Relaxed surfaces of ThNF (R-3m)

Miller indices refer to the conventional cell with roughly a = 4.0 Å, c = 20.2 Å. A slab's termination, or an adsorbate's site, needn't be the most stable one. Unless it was free, the lattice is the bulk crystal's, which may come from another functional.

A (0001) slab (4 F, 4 N and 4 Th atoms), relaxed in r2SCAN+rVV10:
12
Lattice="3.9992 0 0 -1.9996 3.4634 0 0 0 27.7325" pbc="T T F"
F 0 0 7.879
Th 2 1.154 9.044
N 0 2.309 9.62
N 2 1.154 11.382
Th 0 2.309 11.954
F 0 0 13.162
F 0 2.309 14.571
Th 0 0 15.778
N 2 1.154 16.35
N 0 0 18.113
Th 2 1.154 18.689
F 0 2.309 19.854

A (0001) slab (6 F, 6 N and 6 Th atoms), relaxed in r2SCAN+rVV10 with the first 8 atoms held:
18
Lattice="3.9992 0 0 -1.9996 3.4634 0 0 0 34.4941" pbc="T T F"
F 0 0 13.161
F 0 2.309 14.572
Th 0 0 15.783
N 2 1.154 16.347
N 0 0 18.147
Th 2 1.154 18.712
F 0 2.309 19.922
F 2 1.154 21.333
F 0 0 7.879
Th 2 1.154 9.044
N 0 2.309 9.62
N 2 1.154 11.382
Th 0 2.309 11.954
Th 0 2.309 22.54
N 0 0 23.112
N 0 2.309 24.875
Th 0 0 25.45
F 2 1.154 26.615
